Relaxed surfaces of NiOs6Ru3Zn2Cu6H2 (P3m1)

Miller indices refer to the conventional cell with roughly a = 2.7 Å, c = 38.0 Å. A slab's termination, or an adsorbate's site, needn't be the most stable one. Unless it was free, the lattice is the bulk crystal's, which may come from another functional.

A (0001) slab (6 Cu, 2 H, 1 Ni, 6 Os, 3 Ru and 2 Zn atoms), relaxed in r2SCAN with the first 14 atoms held:
20
Lattice="2.7048 0 0 -1.3524 2.3424 0 0 0 51.1725" pbc="T T F"
Os 0 0 11.884
Os 0 1.562 14.056
Os 0 0 16.242
Ru 0 1.562 18.394
Os 0 0 20.54
Ru 0 1.562 22.727
Os 0 0 24.863
Ru 0 1.562 26.967
Zn 0 0 29.151
Cu 1.352 0.781 31.203
Cu 0 1.562 33.17
Cu 0 0 35.133
Zn 1.352 0.781 37.173
Cu 0 0 39.215
H 1.352 0.781 6.97
Ni 0 0 7.702
Os 0 1.562 9.757
Cu 0 1.562 41.159
Cu 1.352 0.781 43.195
H 0 0 43.894

A (10-10) slab (30 Cu, 10 H, 5 Ni, 30 Os, 15 Ru and 10 Zn atoms), relaxed in r2SCAN with the first 40 atoms held:
100
Lattice="2.7048 0 0 0 38.0748 0 0 0 27.6937" pbc="T T F"
Cu 0 23.598 11.895
Zn 0 29.568 11.895
Cu 0 35.578 11.895
H 0 37.68 11.895
Ni 1.352 0.019 12.676
Os 1.352 4.279 12.676
Os 1.352 8.638 12.676
Os 1.352 12.936 12.676
Os 1.352 17.258 12.676
Zn 1.352 21.546 12.676
Cu 1.352 27.528 12.676
Cu 1.352 31.61 12.676
H 1.352 36.358 12.676
Os 0 2.164 13.456
Os 0 6.451 13.456
Ru 0 10.79 13.456
Ru 0 15.122 13.456
Ru 0 19.362 13.456
Cu 0 25.565 13.456
Cu 0 33.571 13.456
Cu 1.352 23.598 14.237
Zn 1.352 29.568 14.237
Cu 1.352 35.578 14.237
H 1.352 37.68 14.237
Ni 0 0.019 15.018
Os 0 4.279 15.018
Os 0 8.638 15.018
Os 0 12.936 15.018
Os 0 17.258 15.018
Zn 0 21.546 15.018
Cu 0 27.528 15.018
Cu 0 31.61 15.018
H 0 36.358 15.018
Os 1.352 2.164 15.799
Os 1.352 6.451 15.799
Ru 1.352 10.79 15.799
Ru 1.352 15.122 15.799
Ru 1.352 19.362 15.799
Cu 1.352 25.565 15.799
Cu 1.352 33.571 15.799
Zn 0 29.69 7.491
Cu 1.352 27.545 8.325
Cu 1.352 31.785 8.378
Cu 0 25.515 9.104
Cu 0 33.797 9.196
H 0 36.877 9.295
H 1.352 0.902 9.72
Zn 1.352 29.627 9.72
Cu 1.352 23.511 9.795
Cu 1.352 35.915 9.775
Zn 0 21.422 10.237
Ni 0 0.096 10.308
Os 0 4.291 10.413
Os 0 8.622 10.438
Os 0 17.256 10.421
Os 0 12.944 10.463
Cu 0 27.548 10.467
Cu 0 31.666 10.503
Os 1.352 2.169 11.102
Os 1.352 6.452 11.09
Ru 1.352 10.783 11.078
Ru 1.352 15.125 11.09
Ru 1.352 19.341 11.103
Cu 1.352 25.565 11.237
Cu 1.352 33.645 11.253
Cu 0 23.557 16.491
Cu 0 35.659 16.575
H 0 37.714 16.584
Zn 0 29.598 16.725
Cu 1.352 27.566 17.181
Cu 1.352 31.638 17.214
Ni 1.352 0.033 17.366
Os 1.352 4.276 17.411
Os 1.352 8.632 17.406
Os 1.352 12.931 17.393
Os 1.352 17.266 17.394
Zn 1.352 21.506 17.353
H 1.352 36.422 17.356
Cu 0 25.587 17.906
Cu 0 33.654 17.953
Os 0 2.149 18.184
Os 0 6.445 18.183
Ru 0 10.788 18.176
Ru 0 15.12 18.167
Ru 0 19.364 18.183
Cu 1.352 23.603 18.681
Cu 1.352 35.732 18.952
H 1.352 37.635 18.98
Os 0 8.629 19.74
Os 0 12.932 19.706
Os 0 17.274 19.728
Os 0 4.266 19.801
Zn 0 21.674 19.83
Ni 0 37.966 19.788
H 0 36.215 19.934
Os 1.352 2.068 20.326
Ru 1.352 19.391 20.345
Os 1.352 6.453 20.415
Ru 1.352 10.797 20.424
Ru 1.352 15.112 20.395

A (10-12) slab (30 Cu, 10 H, 5 Ni, 30 Os, 15 Ru and 10 Zn atoms), relaxed in r2SCAN with the first 41 atoms held:
100
Lattice="2.7048 0 0 0 38.3619 0 0 0 27.6485" pbc="T T F"
Cu 1.352 34.835 11.569
H 1.352 36.921 11.826
Os 0 5.449 11.887
Os 1.352 11.981 11.904
Cu 1.352 24.707 11.897
Cu 0 30.801 11.86
Ru 0 9.755 12.417
Os 1.352 16.27 12.432
Cu 0 22.659 12.431
H 0 35.513 12.44
Ni 0 37.237 12.652
Ru 0 14.055 12.946
Cu 1.352 32.652 12.874
Zn 1.352 20.527 12.956
Os 0 3.103 13.172
Zn 0 28.584 13.16
Ru 0 18.264 13.464
Os 1.352 0.908 13.689
Os 0 7.429 13.704
Cu 1.352 26.464 13.686
Cu 0 34.549 13.894
Os 1.352 5.163 14.212
Os 0 11.694 14.229
Cu 0 24.42 14.221
Cu 1.352 30.515 14.185
H 0 36.635 14.151
Ru 1.352 9.469 14.742
Os 0 15.984 14.757
Cu 1.352 22.373 14.756
H 1.352 35.227 14.764
Ni 1.352 36.95 14.976
Cu 0 32.366 15.199
Ru 1.352 13.769 15.271
Zn 0 20.241 15.281
Os 1.352 2.817 15.497
Zn 1.352 28.298 15.485
Ru 1.352 17.978 15.789
Os 0 0.622 16.013
Os 1.352 7.143 16.029
Cu 0 26.178 16.011
Cu 1.352 34.263 16.219
Cu 0 31.718 7.894
H 0 0.7 8.171
Os 0 3.714 8.581
Zn 0 29.107 8.64
Cu 1.352 33.566 8.799
Os 1.352 1.542 9.024
Os 0 7.99 9.139
H 1.352 36.57 9.096
Cu 1.352 26.97 9.316
Os 1.352 5.771 9.525
Cu 0 35.564 9.523
Os 0 12.263 9.707
Cu 0 24.884 9.813
Cu 1.352 31.048 9.753
Ru 1.352 10.054 10.055
Os 0 16.544 10.192
Cu 1.352 22.807 10.312
Ni 1.352 37.605 10.343
Zn 0 20.69 10.503
Ru 1.352 14.351 10.598
Cu 0 32.967 10.732
Os 1.352 3.439 10.835
Zn 1.352 28.845 10.957
Ru 1.352 18.531 11.129
Os 0 1.193 11.312
Os 1.352 7.734 11.36
Cu 0 26.739 11.477
Cu 1.352 24.147 16.434
Cu 0 30.253 16.428
H 1.352 36.26 16.419
Os 0 4.864 16.562
Os 1.352 11.4 16.584
Cu 0 22.069 16.965
Ru 0 9.17 17.089
Os 1.352 15.698 17.116
H 0 34.928 17.137
Ni 0 36.611 17.234
Cu 1.352 32.147 17.439
Ru 0 13.472 17.624
Zn 1.352 19.922 17.593
Zn 0 28.116 17.826
Os 0 2.49 17.883
Cu 1.352 26.023 18.127
Os 1.352 0.277 18.206
Ru 0 17.687 18.152
Os 0 6.836 18.366
Cu 0 23.953 18.549
Cu 0 34.146 18.685
Os 1.352 4.603 18.78
Os 0 11.108 18.878
H 1.352 33.124 18.903
Cu 1.352 21.881 19.128
Ru 1.352 8.9 19.324
Ni 1.352 36.339 19.252
Os 0 15.427 19.434
Ru 1.352 13.195 19.83
H 0 35.569 19.849
Zn 0 19.794 20.043
Ru 1.352 17.46 20.299

A (01-11) slab (30 Cu, 10 H, 5 Ni, 30 Os, 15 Ru and 10 Zn atoms), relaxed in r2SCAN with the first 40 atoms held:
100
Lattice="2.7048 0 0 -1.3524 38.1468 0 0 0 27.0134" pbc="T T F"
Os 0 13.199 11.349
Cu 1.352 25.853 11.352
H 0 37.993 11.388
Cu 0 35.895 11.517
Os 0 8.909 11.613
Ru 1.352 19.661 11.733
Os 0 4.559 11.88
Zn 0 29.896 11.886
Ru 1.352 15.429 11.994
Ni 0 0.307 12.142
H 1.352 36.721 12.248
Ru 1.352 11.105 12.26
Cu 0 23.938 12.253
Os 1.352 6.774 12.526
Cu 1.352 31.982 12.54
Os 1.352 2.496 12.789
Cu 1.352 27.908 12.791
Zn 1.352 21.937 13.158
Cu 0 33.987 13.199
Os 1.352 17.657 13.421
Os 1.352 13.343 13.687
Cu 0 25.997 13.69
H 1.352 38.136 13.726
Cu 1.352 36.039 13.855
Os 1.352 9.053 13.951
Ru 0 19.805 14.071
Os 1.352 4.703 14.218
Zn 1.352 30.04 14.224
Ru 0 15.573 14.332
Ni 1.352 0.45 14.48
Ru 0 11.249 14.598
Cu 1.352 24.081 14.591
H 0 36.864 14.586
Os 0 6.918 14.864
Cu 0 32.126 14.878
Os 0 2.639 15.127
Cu 0 28.052 15.129
Zn 0 22.081 15.496
Cu 1.352 34.131 15.537
Os 0 17.801 15.759
Zn 0 29.806 7.471
Cu 1.352 31.931 8.243
Cu 1.352 27.727 8.402
Zn 1.352 21.567 8.667
Os 1.352 17.352 8.833
H 0 37.041 8.832
Cu 0 33.975 8.941
H -0.001 1.01 9.136
Os 1.352 13.062 9.135
Cu 0 25.739 9.232
Os 1.352 8.755 9.38
Ru 0 19.475 9.374
Cu 1.352 36.117 9.379
Os 1.352 4.432 9.623
Ru 0 15.269 9.629
Zn 1.352 29.852 9.708
Ni 1.352 0.241 9.772
Ru -0.001 10.95 9.887
Cu 1.353 23.776 10.024
Os 0.001 6.63 10.163
Os 0 2.356 10.44
Cu 0 31.919 10.373
Cu 0 27.811 10.559
Zn 0 21.788 10.896
Cu 1.352 33.93 11
Os 0 17.501 11.075
Cu 1.352 26.128 15.875
H 1.352 0.17 16.066
Os 0 13.475 16.052
Cu 0 36.267 16.181
Os 0 9.192 16.333
Ru 1.352 19.944 16.465
Os 0 4.846 16.608
Ru 1.352 15.702 16.676
Zn 0 30.268 16.691
Ni 0 0.61 16.823
Cu 0 24.16 16.778
H 1.353 37.073 16.917
Ru 1.352 11.385 16.971
Cu 1.352 32.314 17.079
Os 1.352 7.058 17.243
Cu 1.352 28.281 17.215
Os 1.352 2.771 17.509
Cu 0 34.363 17.688
Cu 0 26.401 17.96
Os 1.352 17.903 18.1
Zn 1.353 22.211 18.056
Os 1.352 13.619 18.358
H -0.001 0.241 18.461
Ru 0 20.009 18.644
Cu 1.352 36.489 18.554
Os 1.352 9.333 18.665
Cu 1.352 24.555 18.771
Ru 0 15.823 18.929
Os 1.352 4.982 18.993
Ru 0 11.536 19.216
Ni 1.352 0.619 19.251
Os 0 7.205 19.471
H 0 37.03 19.506
Os 0 2.823 19.653

A (10-11) slab (30 Cu, 10 H, 5 Ni, 30 Os, 15 Ru and 10 Zn atoms), relaxed in r2SCAN with the first 48 atoms held:
100
Lattice="2.7048 0 0 1.3524 38.1468 0 0 0 28.4752" pbc="T T F"
H 1.352 37.369 11.479
Cu 2.705 27.189 11.635
Ru 1.352 14.758 11.653
Ru 1.352 18.99 11.913
Cu 2.705 31.263 11.886
H 2.705 36.001 12.178
Cu 1.352 25.182 12.294
Ni 2.705 37.734 12.284
Os 1.352 3.84 12.546
Os 1.352 8.19 12.813
Cu 1.352 33.172 12.786
Cu 2.705 23.17 12.953
Os 1.352 12.48 13.077
Os 2.705 1.681 13.195
Os 1.352 16.794 13.343
Zn 2.705 29.129 13.319
Os 2.705 5.959 13.458
Zn 1.352 21.074 13.606
Ru 2.705 10.29 13.725
Cu 2.705 35.128 13.688
H 2.705 37.225 13.817
Ru 2.705 14.614 13.991
Cu 1.352 27.045 13.973
Cu 1.352 31.119 14.224
Ru 2.705 18.846 14.251
H 1.352 35.858 14.516
Cu 2.705 25.038 14.632
Ni 1.352 37.59 14.622
Os 2.705 3.696 14.884
Cu 2.705 33.028 15.124
Os 2.705 8.046 15.151
Cu 1.352 23.027 15.291
Os 2.705 12.336 15.415
Os 1.352 1.537 15.533
Os 2.705 16.65 15.681
Zn 1.352 28.985 15.657
Os 1.352 5.816 15.796
Zn 2.705 20.93 15.944
Cu 1.352 34.984 16.026
Ru 1.352 10.146 16.063
H 1.352 37.082 16.155
Ru 1.352 14.47 16.329
Cu 2.705 26.901 16.311
Ru 1.352 18.702 16.589
Cu 2.705 30.975 16.562
H 2.705 35.714 16.854
Cu 1.352 24.894 16.97
Ni 2.705 37.447 16.96
Cu 2.704 31.918 7.864
Cu 1.352 33.814 8.673
Zn 2.705 29.413 8.754
H 1.352 36.805 8.799
Cu 2.704 35.847 9.275
H 1.352 0.69 9.374
Cu 1.352 27.3 9.505
Cu 1.352 31.431 9.787
Ni 1.352 38.001 9.919
Cu 2.705 25.229 10.177
Os 2.705 4.002 10.286
Os 2.705 8.316 10.579
Cu 2.705 33.429 10.667
Cu 1.352 23.198 10.822
Os 1.35 1.843 10.852
Os 2.705 12.628 10.87
Os 1.353 6.11 11.098
Os 2.705 16.937 11.104
Zn 2.705 21.1 11.149
Zn 1.352 29.265 11.083
Ru 1.352 10.433 11.35
Cu 1.352 35.391 11.381
Os 1.352 3.543 17.272
Cu 1.352 32.944 17.323
Os 1.352 7.893 17.535
Cu 2.705 22.85 17.536
Os 1.353 12.186 17.785
Os 2.705 1.368 17.909
Zn 2.705 28.926 18.026
Os 1.352 16.509 18.053
Os 2.704 5.661 18.175
Zn 1.353 20.75 18.275
Ru 2.705 9.998 18.437
Cu 2.705 34.987 18.412
Cu 1.353 26.869 18.462
H 2.705 36.874 18.537
Ru 2.705 14.32 18.695
Ru 2.705 18.556 18.965
Cu 2.705 24.824 19.06
H 1.353 35.412 19.42
Ni 1.353 37.17 19.366
Os 2.704 3.385 19.654
Cu 1.353 22.787 19.708
Os 2.705 7.745 19.864
Os 1.352 1.162 20.044
Os 2.704 12.045 20.095
Os 1.352 5.532 20.404
Os 2.704 16.383 20.384
Ru 1.353 9.87 20.678
Zn 2.705 20.775 20.74
Ru 1.352 14.181 20.915
Ru 1.352 18.463 21.122

A (10-13) slab (30 Cu, 10 H, 5 Ni, 30 Os, 15 Ru and 10 Zn atoms), relaxed in r2SCAN with the first 40 atoms held:
100
Lattice="2.7048 0 0 1.3524 38.7179 0 0 0 27.1394" pbc="T T F"
Cu 2.705 27.071 11.43
Ru 2.705 10.044 11.463
Os 2.705 3.358 11.817
Cu 1.352 24.999 11.841
Os 1.352 16.546 11.869
Cu 1.352 35.129 12.123
Os 1.352 1.136 12.201
Ru 2.705 14.304 12.249
Cu 2.705 31.085 12.17
Cu 2.705 22.923 12.252
H 1.352 37.196 12.504
Os 2.705 7.644 12.608
Zn 1.352 20.763 12.647
Os 1.352 5.352 12.979
Ru 2.705 18.474 13.019
H 2.705 35.754 13.032
Zn 2.705 28.794 13.336
Cu 1.352 32.871 13.294
Ni 2.705 37.461 13.347
Os 2.705 11.87 13.388
Cu 1.352 26.646 13.733
Ru 1.352 9.618 13.766
Os 1.352 2.933 14.121
Cu 2.705 24.574 14.145
Os 2.705 16.121 14.173
Cu 2.705 34.704 14.426
Os 2.705 0.711 14.504
Cu 1.352 30.66 14.474
Ru 1.352 13.879 14.553
Cu 1.352 22.498 14.556
H 2.705 36.771 14.808
Os 1.352 7.219 14.912
Zn 2.705 20.338 14.951
Os 2.705 4.927 15.282
Ru 1.352 18.049 15.322
H 1.352 35.329 15.336
Zn 1.352 28.369 15.639
Cu 2.705 32.446 15.598
Os 1.352 11.445 15.692
Ni 1.352 37.036 15.651
H 2.704 1.26 6.677
Os 2.705 4.255 7.263
H 2.704 37.331 7.479
Os 1.352 2.06 7.571
Cu 1.351 36.401 8.014
Os 2.705 8.494 8.077
Cu 2.704 31.95 8.106
Os 1.352 6.255 8.323
Ni 2.704 38.417 8.732
Zn 2.705 29.488 8.807
Os 2.705 12.716 8.904
Cu 1.352 33.83 8.944
Ru 1.353 10.49 9.121
Cu 1.352 27.369 9.331
Os 1.352 3.84 9.494
Os 2.705 16.957 9.648
Os 2.704 1.571 9.835
Cu 2.704 25.264 9.75
Ru 1.352 14.746 9.922
Cu 2.704 35.63 9.932
Cu 1.352 31.442 10.037
Cu 1.352 23.187 10.146
H 2.704 37.57 10.127
Zn 2.704 21.07 10.212
Os 1.352 8.099 10.281
Os 2.705 5.791 10.642
Ru 1.352 18.881 10.706
H 1.352 36.235 10.798
Ni 1.352 37.912 11.009
Os 1.352 12.304 11.077
Zn 1.353 29.192 11.125
Cu 2.705 33.297 11.087
Cu 2.705 26.268 15.914
Ru 2.705 9.187 16.084
Cu 1.353 24.194 16.312
Os 2.705 2.5 16.475
Os 1.353 15.696 16.509
Os 1.353 0.311 16.714
Cu 2.705 22.075 16.734
Cu 2.705 30.2 16.666
Ru 2.705 13.442 16.877
Cu 1.353 34.426 16.903
Os 2.704 6.784 17.219
Zn 1.352 19.887 17.234
H 1.353 36.317 17.164
Os 1.353 4.546 17.502
Cu 1.352 32.019 17.574
Ru 2.704 17.618 17.663
Ni 2.705 36.793 17.771
H 2.705 34.956 17.857
Os 2.705 11.013 17.979
Zn 2.705 28.031 17.966
Cu 1.353 25.945 18.062
Ru 1.353 8.786 18.302
Cu 2.705 23.859 18.414
Os 2.705 15.282 18.805
Cu 1.352 21.751 18.882
Ru 1.353 13.029 19.065
Zn 2.705 19.61 19.673
Ru 1.353 17.26 19.791

A (01-12) slab (30 Cu, 10 H, 5 Ni, 30 Os, 15 Ru and 10 Zn atoms), relaxed in r2SCAN with the first 42 atoms held:
100
Lattice="2.7048 0 0 0 38.3619 0 0 0 27.592" pbc="T T F"
Cu 0 31.945 11.361
Cu 1.352 23.899 11.565
Os 1.352 8.859 11.842
Ru 0 15.39 11.825
Cu 0 27.894 11.86
Cu 1.352 33.987 11.897
H 0 38.161 12.17
Os 1.352 4.534 12.374
Ru 0 11.09 12.354
Cu 0 36.075 12.427
Zn 0 21.957 12.59
Ni 1.352 0.305 12.894
Os 0 6.784 12.884
Cu 1.352 26.041 12.874
Os 0 17.701 13.114
H 1.352 36.944 13.106
Zn 0 30.11 13.161
Os 0 2.529 13.407
Os 0 13.411 13.642
Ru 1.352 19.885 13.632
Cu 1.352 32.231 13.686
Cu 0 24.185 13.89
Ru 1.352 15.676 14.15
Os 0 9.145 14.167
Cu 1.352 28.18 14.185
Cu 0 34.273 14.222
H 1.352 0.085 14.495
Os 0 4.82 14.699
Ru 1.352 11.376 14.679
Cu 1.352 36.361 14.751
Zn 1.352 22.243 14.915
Ni 0 0.591 15.219
Os 1.352 7.07 15.209
Cu 0 26.328 15.199
Os 1.352 17.987 15.439
H 0 37.23 15.431
Zn 1.352 30.396 15.485
Os 1.352 2.815 15.732
Os 1.352 13.697 15.967
Ru 0 20.171 15.957
Cu 0 32.518 16.011
Cu 1.352 24.471 16.214
Cu 0 27.366 7.756
Zn 0 21.302 8.14
Os 0 17.09 8.535
Cu 1.352 25.481 8.598
Zn 0 29.787 8.605
Ru 1.352 19.242 8.944
Os 0 12.84 9.111
Cu 1.352 31.87 9.266
Cu 0 23.578 9.408
Ru 1.352 15.071 9.47
Os 0 8.564 9.621
Cu 1.352 27.738 9.72
H 0 37.033 9.698
H 1.352 0.814 9.857
Cu 0 33.954 9.853
Ru 1.352 10.779 9.993
Os 0 4.265 10.13
Cu 1.352 36.12 10.27
Zn 1.352 21.647 10.351
Ni 0 0.082 10.536
Os 1.352 6.492 10.534
Cu 0 25.781 10.681
Os 1.352 17.376 10.769
Zn 1.352 29.874 10.94
Os 1.352 2.24 11.072
Os 1.352 13.112 11.309
Ru 0 19.56 11.257
Cu 0 28.541 16.394
Os 1.352 9.433 16.534
Ru 0 15.953 16.482
Cu 1.352 34.594 16.465
H 0 0.409 16.82
Ru 0 11.666 17.032
Os 1.352 5.111 17.075
Cu 0 36.742 17.059
Cu 1.352 26.729 17.289
Zn 0 22.544 17.447
Ni 1.352 0.895 17.549
Os 0 7.359 17.575
H 1.352 37.583 17.746
Os 0 18.251 17.756
Zn 0 30.666 17.841
Os 0 3.095 18.101
Ru 1.352 20.386 18.148
Cu 1.352 32.777 18.141
Cu 0 24.905 18.179
Os 0 13.98 18.276
Cu 0 34.878 18.61
Ru 1.352 16.217 18.715
Os 0 9.719 18.852
H 1.352 0.615 19.205
Ru 1.352 11.956 19.262
Os 0 5.392 19.448
Cu 1.352 37.072 19.404
Os 1.352 7.642 19.788
Ni 0 1.044 19.964
Os 1.352 3.275 20.236
H 0 37.683 20.317

A (01-13) slab (30 Cu, 10 H, 5 Ni, 30 Os, 15 Ru and 10 Zn atoms), relaxed in r2SCAN with the first 40 atoms held:
100
Lattice="2.7048 0 0 -1.3524 38.7179 0 0 0 27.1414" pbc="T T F"
Ru 0 11.177 11.455
Cu 1.352 32.36 11.516
Os 0 17.821 11.817
Os 1.352 4.634 11.869
Cu 0 34.43 11.928
H 1.352 38.613 11.95
Os 0 6.911 12.243
Ru 1.352 20.033 12.203
Cu 0 24.34 12.202
Cu 1.352 28.346 12.256
Cu 1.352 36.546 12.331
Ni 1.352 0.444 12.642
Os 0 13.571 12.602
Os 0 2.695 13.021
Ru 1.352 15.863 12.973
H 0 37.454 12.957
Zn 1.352 22.464 13.342
Os 0 9.345 13.382
Cu 0 26.558 13.381
Zn 1.352 30.636 13.422
Ru 1.352 11.602 13.759
Cu 0 32.785 13.819
Os 1.352 18.247 14.121
Os 0 5.059 14.173
Cu 1.352 34.855 14.231
H 1.352 0.32 14.253
Os 1.352 7.336 14.546
Ru 0 20.458 14.506
Cu 1.352 24.765 14.505
Cu 0 28.772 14.56
Cu 0 36.971 14.635
Ni 0 0.869 14.946
Os 1.352 13.996 14.905
Os 1.352 3.12 15.324
Ru 0 16.288 15.276
H 1.352 37.88 15.261
Zn 0 22.889 15.646
Os 1.352 9.77 15.685
Cu 1.352 26.983 15.684
Zn 0 31.061 15.725
Os 0 16.945 7.278
Ru 1.353 19.11 7.647
Os 0 12.722 8.105
Cu 1.352 27.574 8.191
Ru 1.352 14.967 8.333
Zn 1.352 21.609 8.75
Os 0 8.483 8.873
Zn 1.352 30.036 8.898
Ru 1.353 10.726 9.113
Cu 0 25.743 9.14
Cu 0 32.157 9.429
Os 1.352 17.38 9.481
H 1.352 37.337 9.547
H 1.353 0.771 9.578
Os 0 4.224 9.642
Os 1.353 6.468 9.913
Ru 0 19.588 9.868
Cu 1.352 34.274 9.89
Cu 1.353 23.885 10.046
Cu 0 28.057 10.132
Cu 0 36.461 10.174
Ni 0 0.077 10.301
Os 1.352 13.129 10.283
Ru 0 15.416 10.646
Os 1.353 2.263 10.708
Zn 0 22.003 11.042
Os 1.352 8.904 11.061
Cu 1.352 26.159 11.206
Zn 0 30.267 11.221
Cu 1.353 33.202 16.017
Ru 0 12.032 16.078
Os 0.001 18.675 16.423
Cu 0 35.307 16.435
Os 1.353 5.493 16.524
H -0.001 0.784 16.554
Ru 1.352 20.841 16.728
Cu 0 25.111 16.656
Cu 1.353 29.235 16.76
Os 0 7.772 16.88
Cu 1.352 37.487 16.915
Os 0 14.416 17.19
Ni 1.352 1.316 17.253
Ru 1.352 16.675 17.481
H 0 38.373 17.546
Os 0 3.545 17.672
Cu 0 27.413 17.737
Zn 1.353 23.133 17.919
Os 0 10.201 18.005
Zn 1.352 31.474 18.027
Cu 0 33.584 18.17
Ru 1.352 12.453 18.295
Cu 1.353 25.539 18.616
Cu 1.352 35.708 18.558
H 1.353 1.132 18.923
Os 0 5.924 18.873
Os 1.353 8.192 19.072
Cu 0 37.961 19.228
Ni 0 1.612 19.653
Os 1.352 3.856 19.791
H 1.353 38.625 20.103

A (01-13) slab (30 Cu, 10 H, 5 Ni, 30 Os, 15 Ru and 10 Zn atoms), relaxed in r2SCAN with the first 35 atoms held:
100
Lattice="2.7048 0 0 -1.3524 38.7179 0 0 0 25.6162" pbc="T T F"
Os 1.352 6.486 10.718
Cu 0 27.921 10.731
Cu 0 36.121 10.806
Ni 0 0.019 11.117
Os 1.352 13.146 11.076
Ru 0 15.438 11.447
H 1.352 37.029 11.432
Os 1.352 2.27 11.496
Zn 0 22.039 11.817
Os 1.352 8.919 11.856
Cu 1.352 26.133 11.855
Zn 0 30.211 11.897
Ru 0 11.177 12.234
Cu 1.352 32.36 12.294
Os 1.352 4.634 12.647
Os 0 17.821 12.595
Cu 0 34.43 12.706
H 1.352 38.613 12.728
Os 0 6.911 13.021
Ru 1.352 20.033 12.981
Cu 0 24.34 12.98
Cu 1.352 28.346 13.035
Cu 1.352 36.546 13.109
Ni 1.352 0.444 13.421
Os 0 13.571 13.38
H 0 37.454 13.736
Os 0 2.695 13.799
Ru 1.352 15.863 13.751
Zn 1.352 22.464 14.121
Os 0 9.345 14.16
Cu 0 26.558 14.159
Zn 1.352 30.636 14.2
Ru 1.352 11.602 14.537
Cu 0 32.785 14.598
Os 1.352 18.247 14.899
Os 1.352 8.057 7.326
Zn 0 21.139 7.434
Zn 0 29.641 7.499
Ru -0.001 10.274 7.701
Cu 1.353 25.336 7.71
H 0 0.381 8.02
Cu 1.353 31.805 8.04
H 0 36.942 7.992
Os 1.353 3.812 8.107
Os 0 16.95 8.079
Ru 1.353 19.122 8.34
Os 0 6.064 8.384
Cu 1.352 27.652 8.535
Cu 0 33.912 8.481
Cu 0 23.486 8.606
Cu 1.353 36.088 8.646
Ni 0 38.401 8.742
Os 0 12.718 8.832
Ru 1.352 14.948 9.112
Os 0 1.851 9.187
Os 0 8.507 9.532
Zn 1.353 21.611 9.615
Cu 0 25.768 9.688
Zn 1.352 29.871 9.733
Ru 1.352 10.749 9.918
Cu 0 32.025 10.149
Os 0 4.215 10.326
Os 1.352 17.361 10.265
H 0 38.135 10.357
Cu 1.353 34.106 10.528
Ru -0.001 19.569 10.638
Cu 1.352 23.93 10.787
Cu 1.353 34.92 14.915
H 1.353 0.374 15.03
Os 0 5.069 14.998
Cu 1.353 24.676 15.175
Cu 0 28.798 15.181
Ru 0 20.458 15.347
Os 1.353 7.35 15.355
Cu 0.001 37.104 15.388
Ni 0 0.898 15.733
Os 1.352 13.969 15.69
H 1.353 37.967 16.041
Os 1.353 3.127 16.149
Ru 0 16.248 16.076
Cu 1.353 27.005 16.228
Os 1.352 9.793 16.48
Zn 0 22.865 16.649
Zn 0.001 31.198 16.673
Cu 1.353 33.29 16.702
Ru 0 12.01 16.834
Cu 0 35.374 17.067
Os 0 18.622 17.201
Cu 0.001 25.231 17.154
Cu 1.353 29.228 17.197
Os 1.352 5.504 17.347
H 0 0.736 17.409
Os 0 7.765 17.538
Ru 1.352 20.766 17.519
Cu 1.353 37.577 17.731
Os 0 14.475 17.878
Ni 1.353 1.201 18.148
Os 0 3.438 18.268
Ru 1.352 16.686 18.318
H 0 38.228 18.612

A (10-14) slab (30 Cu, 10 H, 5 Ni, 30 Os, 15 Ru and 10 Zn atoms), relaxed in r2SCAN with the first 47 atoms held:
100
Lattice="2.7048 0 0 0 39.2107 0 0 0 27.9833" pbc="T T F"
Zn 0 18.683 11.439
Cu 1.352 29.015 11.569
Os 1.352 9.762 11.656
Ru 1.352 16.376 11.675
Cu 0 33.055 11.759
Os 0 0.797 11.862
Ru 0 7.492 11.901
Os 1.352 37.767 12.115
H 0 35.096 12.261
Zn 1.352 26.659 12.598
Os 1.352 13.959 12.689
H 1.352 33.625 12.704
Cu 0 30.732 12.796
Os 0 5.029 12.903
Ru 0 11.698 12.936
Cu 0 24.492 12.868
Os 1.352 2.719 13.139
Ni 1.352 35.311 13.118
Cu 1.352 22.399 13.157
Cu 0 20.303 13.446
Zn 1.352 18.124 13.713
Cu 0 28.455 13.844
Os 0 9.202 13.93
Ru 0 15.816 13.95
Cu 1.352 32.495 14.034
Os 1.352 0.237 14.136
Ru 1.352 6.932 14.176
Os 0 37.207 14.389
H 1.352 34.536 14.536
Zn 0 26.1 14.872
Os 0 13.399 14.963
H 0 33.066 14.978
Cu 1.352 23.932 15.143
Cu 1.352 30.173 15.07
Os 1.352 4.469 15.178
Ru 1.352 11.139 15.211
Os 0 2.159 15.414
Cu 0 21.839 15.432
Ni 0 34.751 15.393
Cu 1.352 19.743 15.72
Zn 0 17.564 15.988
Cu 1.352 27.896 16.118
Os 1.352 8.643 16.205
Ru 1.352 15.256 16.224
Cu 0 31.935 16.308
Os 0 38.888 16.411
Ru 0 6.372 16.45
H 0 38.218 6.606
H 1.352 35.527 7.239
Os 0 1.962 7.367
Os 1.352 38.963 7.546
Cu 0 34.571 7.721
Os 0 6.145 8.431
Os 1.352 3.892 8.545
Cu 0 31.919 8.646
Ni 1.352 36.534 8.561
Os 0 10.313 9.512
Os 1.352 1.415 9.572
Ru 1.352 8.076 9.591
Cu 0 29.55 9.555
Cu 1.352 33.72 9.594
Os 0 38.34 9.776
H 1.352 35.622 9.909
Zn 0 27.102 10.313
Os 0 14.513 10.502
H 0 34.24 10.508
Os 1.352 5.62 10.607
Ru 1.352 12.282 10.644
Cu 1.352 31.296 10.635
Os 0 3.295 10.832
Cu 1.352 24.947 10.767
Ni 0 35.901 10.811
Cu 0 22.839 11.073
Cu 1.352 20.765 11.34
Os 1.352 36.682 16.567
H 0 33.892 16.864
Zn 1.352 25.547 17.135
Cu 0 29.636 17.134
Os 1.352 12.839 17.272
Cu 0 23.433 17.293
H 1.352 32.451 17.292
Os 0 3.897 17.452
Ru 0 10.568 17.505
Ni 1.352 34.366 17.464
Os 1.352 1.642 17.6
Cu 1.352 21.341 17.572
Cu 0 19.201 17.87
Zn 1.352 16.984 18.241
Cu 0 27.371 18.162
Os 0 8.075 18.46
Ru 0 14.692 18.535
Ru 1.352 5.832 18.644
Cu 1.352 23.007 19.414
Zn 0 25.109 19.408
Os 0 12.294 19.541
Cu 0 20.897 19.648
Ru 1.352 10.028 19.662
Cu 1.352 18.757 19.991
Ru 1.352 14.211 20.639
Zn 0 16.568 20.654
